Relaxed structures: P63/mmc Ti2GaC(0001) on Fm-3m MgO(100)

8 cells of Ti2GaC(0001) on 7 of MgO(100), with [11-20] along [011]; the film is strained by −2.4% and −3.4% in the plane and +1.6% along its normal. The learned potential PET-MAD placed the film on the substrate, for up to three pairs of terminations. DFT then relaxed up to 6 Å on each side of the interface, with the rest of the substrate held and the rest of the film rigid, and the same atoms of each slab alone.

The interface (16 C, 16 Ga, 63 Mg, 63 O and 32 Ti atoms), relaxed in r2SCAN+rVV10:
190
Lattice="2.9591 0 0 0 20.7135 0 0 0 44.8" pbc="T T F"
Mg 2.956 0 7.122
O 1.477 1.479 7.106
Mg 2.956 2.959 7.122
O 1.477 4.438 7.106
Mg 2.956 5.918 7.122
O 1.477 7.397 7.106
Mg 2.956 8.877 7.122
O 1.477 10.356 7.106
Mg 2.956 11.836 7.122
O 1.477 13.316 7.106
Mg 2.956 14.795 7.122
O 1.477 16.275 7.106
Mg 2.956 17.754 7.122
O 1.477 19.234 7.106
O 2.956 0 9.229
Mg 1.477 1.479 9.21
O 2.956 2.958 9.229
Mg 1.477 4.439 9.21
O 2.956 5.918 9.229
Mg 1.477 7.397 9.21
O 2.956 8.877 9.229
Mg 1.477 10.357 9.21
O 2.956 11.836 9.229
Mg 1.477 13.316 9.21
O 2.956 14.795 9.229
Mg 1.477 16.275 9.21
O 2.956 17.754 9.229
Mg 1.477 19.234 9.21
Mg 2.957 0 11.305
O 1.478 1.479 11.322
Mg 2.957 2.959 11.305
O 1.478 4.438 11.322
Mg 2.957 5.918 11.305
O 1.478 7.397 11.322
Mg 2.957 8.877 11.305
O 1.478 10.356 11.322
Mg 2.957 11.836 11.305
O 1.478 13.315 11.322
Mg 2.957 14.795 11.305
O 1.478 16.274 11.322
Mg 2.957 17.754 11.305
O 1.478 19.233 11.322
O 0 0 13.405
Mg 1.48 1.48 13.405
O 0 2.959 13.405
Mg 1.48 4.439 13.405
O 0 5.918 13.405
Mg 1.48 7.398 13.405
O 0 8.877 13.405
Mg 1.48 10.357 13.405
O 0 11.836 13.405
Mg 1.48 13.316 13.405
O 0 14.795 13.405
Mg 1.48 16.275 13.405
O 0 17.754 13.405
Mg 1.48 19.234 13.405
Mg 0 0 15.497
O 1.48 1.48 15.497
Mg 0 2.959 15.497
O 1.48 4.439 15.497
Mg 0 5.918 15.497
O 1.48 7.398 15.497
Mg 0 8.877 15.497
O 1.48 10.357 15.497
Mg 0 11.836 15.497
O 1.48 13.316 15.497
Mg 0 14.795 15.497
O 1.48 16.275 15.497
Mg 0 17.754 15.497
O 1.48 19.234 15.497
O 0 0 17.59
Mg 1.48 1.48 17.59
O 0 2.959 17.59
Mg 1.48 4.439 17.59
O 0 5.918 17.59
Mg 1.48 7.398 17.59
O 0 8.877 17.59
Mg 1.48 10.357 17.59
O 0 11.836 17.59
Mg 1.48 13.316 17.59
O 0 14.795 17.59
Mg 1.48 16.275 17.59
O 0 17.754 17.59
Mg 1.48 19.234 17.59
Mg 0.001 0.009 19.683
O 1.48 1.49 19.68
Mg 0.001 2.959 19.673
O 1.48 4.436 19.68
Mg 0 5.919 19.673
O 1.48 7.386 19.678
Mg 0 8.871 19.682
O 1.48 10.345 19.688
Mg 0 11.835 19.701
O 1.48 13.32 19.706
Mg 0 14.801 19.715
O 1.48 16.284 19.71
Mg 0.001 17.752 19.705
O 1.48 19.244 19.698
O 0.001 0.052 21.778
Mg 1.48 1.502 21.778
O 0.001 2.967 21.781
Mg 1.48 4.437 21.757
O 0.001 5.904 21.771
Mg 1.48 7.381 21.775
O 0.001 8.828 21.776
Mg 1.48 10.323 21.785
O 0 11.804 21.788
Mg 1.48 13.31 21.823
O 0.001 14.818 21.832
O 0.001 17.781 21.822
Mg 1.481 19.27 21.787
Mg 1.48 16.286 21.851
Mg 0.001 5.859 23.847
Mg 0.002 0.049 23.876
Mg 0.001 3.024 23.875
O 1.482 4.441 23.87
Mg 0.001 8.828 23.889
O 1.481 10.243 23.864
Mg 2.958 11.747 23.882
O 1.48 13.278 23.884
Mg 0.001 17.888 23.912
O 1.482 19.357 23.853
O 1.48 1.546 23.982
O 1.48 7.319 23.952
Mg 0.002 14.765 23.969
O 1.481 16.334 24.046
Ti 1.486 4.388 26.259
Ti 0.009 1.724 26.388
Ti 0.009 7.118 26.398
Ti 1.487 9.757 26.359
Ti 1.486 19.739 26.352
Ti 1.487 14.721 26.607
Ti 0.009 17.191 26.637
Ti 0.01 12.29 26.693
C 1.488 2.641 27.507
C 0.008 5.281 27.5
C 0.008 0.005 27.552
C 1.488 7.915 27.567
C 0.009 10.489 27.68
C 1.488 18.133 27.691
C 1.489 13.052 27.843
C 0.008 15.571 27.819
Ti 1.488 0.903 28.732
Ti 0.008 3.531 28.693
Ti 1.488 6.117 28.713
Ti 0.009 8.725 28.775
Ti 0.008 19.064 28.815
Ti 1.489 11.279 28.905
Ti 1.488 16.466 28.941
Ti 0.009 13.897 28.986
Ga 0.008 1.806 31.049
Ga 1.488 4.395 31.049
Ga 0.008 6.984 31.049
Ga 1.488 9.573 31.049
Ga 0.008 12.162 31.049
Ga 1.488 14.752 31.049
Ga 0.008 17.341 31.049
Ga 1.488 19.93 31.049
Ti 1.491 0.938 33.235
Ti 0.011 3.528 33.235
Ti 1.491 6.117 33.235
Ti 0.011 8.706 33.235
Ti 1.491 11.295 33.235
Ti 0.011 13.884 33.235
Ti 1.491 16.474 33.235
Ti 0.011 19.063 33.235
C 0.011 0.072 34.4
C 1.491 2.661 34.4
C 0.011 5.25 34.4
C 1.491 7.839 34.4
C 0.011 10.428 34.4
C 1.491 13.018 34.4
C 0.011 15.607 34.4
C 1.491 18.196 34.4
Ti 0.012 1.797 35.577
Ti 1.491 4.386 35.577
Ti 0.012 6.976 35.577
Ti 1.491 9.565 35.577
Ti 0.012 12.154 35.577
Ti 1.491 14.743 35.577
Ti 0.012 17.332 35.577
Ti 1.491 19.922 35.577
Ga 1.493 0.934 37.747
Ga 0.013 3.523 37.747
Ga 1.493 6.112 37.747
Ga 0.013 8.702 37.747
Ga 1.493 11.291 37.747
Ga 0.013 13.88 37.747
Ga 1.493 16.469 37.747
Ga 0.013 19.058 37.747

The strained slab of P63/mmc Ti2GaC(0001) alone (16 C, 16 Ga and 32 Ti atoms), relaxed in r2SCAN+rVV10:
64
Lattice="2.9591 0 0 0 20.7135 0 0 0 25.6" pbc="T T F"
Ti 0.016 1.811 7.171
Ti 1.496 4.401 7.171
Ti 0.016 6.99 7.171
Ti 1.496 9.579 7.171
Ti 0.016 12.168 7.171
Ti 1.496 14.757 7.171
Ti 0.016 17.347 7.171
Ti 1.496 19.936 7.171
C 0.016 0.086 8.332
C 1.496 2.675 8.332
C 0.016 5.264 8.332
C 1.496 7.853 8.332
C 0.016 10.442 8.332
C 1.496 13.032 8.332
C 0.016 15.621 8.332
C 1.496 18.21 8.332
Ti 1.496 0.95 9.509
Ti 0.016 3.539 9.509
Ti 1.496 6.128 9.509
Ti 0.016 8.718 9.509
Ti 1.496 11.307 9.509
Ti 0.016 13.896 9.509
Ti 1.496 16.485 9.509
Ti 0.016 19.074 9.509
Ga 0.014 1.819 11.718
Ga 1.494 4.408 11.718
Ga 0.014 6.997 11.718
Ga 1.494 9.586 11.718
Ga 0.014 12.176 11.718
Ga 1.494 14.765 11.718
Ga 0.014 17.354 11.718
Ga 1.494 19.943 11.718
Ti 1.497 0.952 13.904
Ti 0.018 3.541 13.904
Ti 1.497 6.13 13.904
Ti 0.018 8.719 13.904
Ti 1.497 11.309 13.904
Ti 0.018 13.898 13.904
Ti 1.497 16.487 13.904
Ti 0.018 19.076 13.904
C 0.018 0.085 15.069
C 1.497 2.674 15.069
C 0.018 5.263 15.069
C 1.497 7.853 15.069
C 0.018 10.442 15.069
C 1.497 13.031 15.069
C 0.018 15.62 15.069
C 1.497 18.209 15.069
Ti 0.018 1.811 16.245
Ti 1.497 4.4 16.245
Ti 0.018 6.989 16.245
Ti 1.497 9.578 16.245
Ti 0.018 12.167 16.245
Ti 1.497 14.757 16.245
Ti 0.018 17.346 16.245
Ti 1.497 19.935 16.245
Ga 1.499 0.947 18.416
Ga 0.02 3.537 18.416
Ga 1.499 6.126 18.416
Ga 0.02 8.715 18.416
Ga 1.499 11.304 18.416
Ga 0.02 13.893 18.416
Ga 1.499 16.482 18.416
Ga 0.02 19.072 18.416

The interface (16 C, 16 Ga, 63 Mg, 63 O and 32 Ti atoms), relaxed in r2SCAN+rVV10:
190
Lattice="2.9591 0 0 0 20.7135 0 0 0 44.8" pbc="T T F"
Mg 2.956 0 6.984
O 1.477 1.479 6.968
Mg 2.956 2.959 6.984
O 1.477 4.438 6.968
Mg 2.956 5.918 6.984
O 1.477 7.397 6.968
Mg 2.956 8.877 6.984
O 1.477 10.356 6.968
Mg 2.956 11.836 6.984
O 1.477 13.316 6.968
Mg 2.956 14.795 6.984
O 1.477 16.275 6.968
Mg 2.956 17.754 6.984
O 1.477 19.234 6.968
O 2.956 0 9.091
Mg 1.477 1.479 9.072
O 2.956 2.958 9.091
Mg 1.477 4.439 9.072
O 2.956 5.918 9.091
Mg 1.477 7.397 9.072
O 2.956 8.877 9.091
Mg 1.477 10.357 9.072
O 2.956 11.836 9.091
Mg 1.477 13.316 9.072
O 2.956 14.795 9.091
Mg 1.477 16.275 9.072
O 2.956 17.754 9.091
Mg 1.477 19.234 9.072
Mg 2.957 0 11.166
O 1.478 1.479 11.184
Mg 2.957 2.959 11.166
O 1.478 4.438 11.184
Mg 2.957 5.918 11.166
O 1.478 7.397 11.184
Mg 2.957 8.877 11.166
O 1.478 10.356 11.184
Mg 2.957 11.836 11.166
O 1.478 13.315 11.184
Mg 2.957 14.795 11.166
O 1.478 16.274 11.184
Mg 2.957 17.754 11.166
O 1.478 19.233 11.184
O 0 0 13.266
Mg 1.48 1.48 13.266
O 0 2.959 13.266
Mg 1.48 4.439 13.266
O 0 5.918 13.266
Mg 1.48 7.398 13.266
O 0 8.877 13.266
Mg 1.48 10.357 13.266
O 0 11.836 13.266
Mg 1.48 13.316 13.266
O 0 14.795 13.266
Mg 1.48 16.275 13.266
O 0 17.754 13.266
Mg 1.48 19.234 13.266
Mg 0 0 15.359
O 1.48 1.48 15.359
Mg 0 2.959 15.359
O 1.48 4.439 15.359
Mg 0 5.918 15.359
O 1.48 7.398 15.359
Mg 0 8.877 15.359
O 1.48 10.357 15.359
Mg 0 11.836 15.359
O 1.48 13.316 15.359
Mg 0 14.795 15.359
O 1.48 16.275 15.359
Mg 0 17.754 15.359
O 1.48 19.234 15.359
O 0 0 17.451
Mg 1.48 1.48 17.451
O 0 2.959 17.451
Mg 1.48 4.439 17.451
O 0 5.918 17.451
Mg 1.48 7.398 17.451
O 0 8.877 17.451
Mg 1.48 10.357 17.451
O 0 11.836 17.451
Mg 1.48 13.316 17.451
O 0 14.795 17.451
Mg 1.48 16.275 17.451
O 0 17.754 17.451
Mg 1.48 19.234 17.451
O 1.48 10.359 19.55
O 1.479 1.474 19.561
Mg 0 2.956 19.553
O 1.48 4.433 19.553
Mg 0 5.915 19.551
O 1.48 7.393 19.55
Mg 0 8.877 19.55
Mg 0 11.838 19.551
O 1.48 13.321 19.552
Mg 0 14.799 19.554
O 1.479 16.283 19.561
Mg 0 17.759 19.558
O 1.479 19.235 19.56
Mg 0 20.71 19.558
O 0 8.874 21.639
O 0 11.844 21.648
Mg 1.479 1.48 21.663
O 0 2.955 21.656
Mg 1.479 4.433 21.655
O 0 5.906 21.651
Mg 1.48 7.396 21.65
Mg 1.48 10.355 21.651
Mg 1.479 13.321 21.653
O 0 14.802 21.653
Mg 1.479 16.281 21.663
O 0 17.771 21.675
Mg 1.479 19.235 21.674
O 0 20.703 21.675
Mg 0 5.92 23.742
O 1.48 7.392 23.747
Mg 0 8.874 23.738
O 1.48 10.354 23.745
Mg 0 11.834 23.739
Mg 2.959 14.797 23.747
Mg 2.959 0.015 23.771
O 1.48 1.479 23.763
Mg 2.958 2.956 23.758
O 1.479 4.426 23.787
O 1.479 13.326 23.774
O 1.48 16.283 23.762
Mg 2.958 17.746 23.779
O 1.478 19.239 23.858
Ga 1.458 19.265 26.733
Ga 2.918 1.156 26.846
Ga 1.458 3.827 26.81
Ga 2.919 6.387 26.926
Ga 1.45 8.96 26.915
Ga 1.452 14.034 26.869
Ga 2.921 16.584 26.873
Ga 2.921 11.476 26.959
Ti 1.447 0.283 28.997
Ti 2.929 2.89 28.995
Ti 1.447 5.478 29.049
Ti 1.447 15.804 29.041
Ti 2.929 18.407 28.977
Ti 2.928 8.067 29.072
Ti 1.447 10.641 29.094
Ti 2.928 13.226 29.063
C 1.448 2.013 30.181
C 2.927 4.6 30.218
C 1.448 7.193 30.247
C 2.927 14.959 30.234
C 1.448 17.55 30.183
C 2.927 20.133 30.18
C 2.927 9.781 30.269
C 1.448 12.373 30.255
Ti 2.928 1.146 31.342
Ti 1.448 19.273 31.34
Ti 1.448 3.725 31.361
Ti 2.928 6.318 31.389
Ti 1.448 8.911 31.409
Ti 2.928 11.512 31.409
Ti 1.448 14.104 31.392
Ti 2.928 16.699 31.359
Ga 1.448 0.281 33.594
Ga 2.928 2.871 33.594
Ga 1.448 5.46 33.594
Ga 2.928 8.049 33.594
Ga 1.448 10.638 33.594
Ga 2.928 13.227 33.594
Ga 1.448 15.817 33.594
Ga 2.928 18.406 33.594
Ti 2.927 1.149 35.783
Ti 1.448 3.738 35.783
Ti 2.927 6.327 35.783
Ti 1.448 8.917 35.783
Ti 2.927 11.506 35.783
Ti 1.448 14.095 35.783
Ti 2.927 16.684 35.783
Ti 1.448 19.273 35.783
C 1.447 2.013 36.948
C 2.927 4.602 36.948
C 1.447 7.191 36.948
C 2.927 9.78 36.948
C 1.447 12.37 36.948
C 2.927 14.959 36.948
C 1.447 17.548 36.948
C 2.927 20.137 36.948
Ti 1.446 0.287 38.13
Ti 2.926 2.876 38.13
Ti 1.446 5.465 38.13
Ti 2.926 8.054 38.13
Ti 1.446 10.644 38.13
Ti 2.926 13.233 38.13
Ti 1.446 15.822 38.13
Ti 2.926 18.411 38.13

The strained slab of P63/mmc Ti2GaC(0001) alone (16 C, 16 Ga and 32 Ti atoms), relaxed in r2SCAN+rVV10:
64
Lattice="2.9591 0 0 0 20.7135 0 0 0 25.6" pbc="T T F"
Ga 2.901 1.161 7.157
Ga 1.421 3.75 7.157
Ga 2.901 6.34 7.157
Ga 1.421 8.929 7.157
Ga 2.901 11.518 7.157
Ga 1.421 14.107 7.157
Ga 2.901 16.696 7.157
Ga 1.421 19.286 7.157
Ti 1.421 0.3 9.332
Ti 2.9 2.889 9.332
Ti 1.421 5.479 9.332
Ti 2.9 8.068 9.332
Ti 1.421 10.657 9.332
Ti 2.9 13.246 9.332
Ti 1.421 15.835 9.332
Ti 2.9 18.424 9.332
C 1.421 2.026 10.512
C 2.9 4.615 10.512
C 1.421 7.204 10.512
C 2.9 9.793 10.512
C 1.421 12.383 10.512
C 2.9 14.972 10.512
C 1.421 17.561 10.512
C 2.9 20.15 10.512
Ti 2.9 1.161 11.665
Ti 1.421 3.751 11.665
Ti 2.9 6.34 11.665
Ti 1.421 8.929 11.665
Ti 2.9 11.518 11.665
Ti 1.421 14.107 11.665
Ti 2.9 16.697 11.665
Ti 1.421 19.286 11.665
Ga 1.42 0.293 13.882
Ga 2.9 2.882 13.882
Ga 1.42 5.471 13.882
Ga 2.9 8.06 13.882
Ga 1.42 10.649 13.882
Ga 2.9 13.239 13.882
Ga 1.42 15.828 13.882
Ga 2.9 18.417 13.882
Ti 2.9 1.16 16.07
Ti 1.42 3.749 16.07
Ti 2.9 6.339 16.07
Ti 1.42 8.928 16.07
Ti 2.9 11.517 16.07
Ti 1.42 14.106 16.07
Ti 2.9 16.695 16.07
Ti 1.42 19.285 16.07
C 1.42 2.024 17.236
C 2.899 4.613 17.236
C 1.42 7.202 17.236
C 2.899 9.792 17.236
C 1.42 12.381 17.236
C 2.899 14.97 17.236
C 1.42 17.559 17.236
C 2.899 20.148 17.236
Ti 1.418 0.298 18.418
Ti 2.898 2.887 18.418
Ti 1.418 5.477 18.418
Ti 2.898 8.066 18.418
Ti 1.418 10.655 18.418
Ti 2.898 13.244 18.418
Ti 1.418 15.833 18.418
Ti 2.898 18.422 18.418
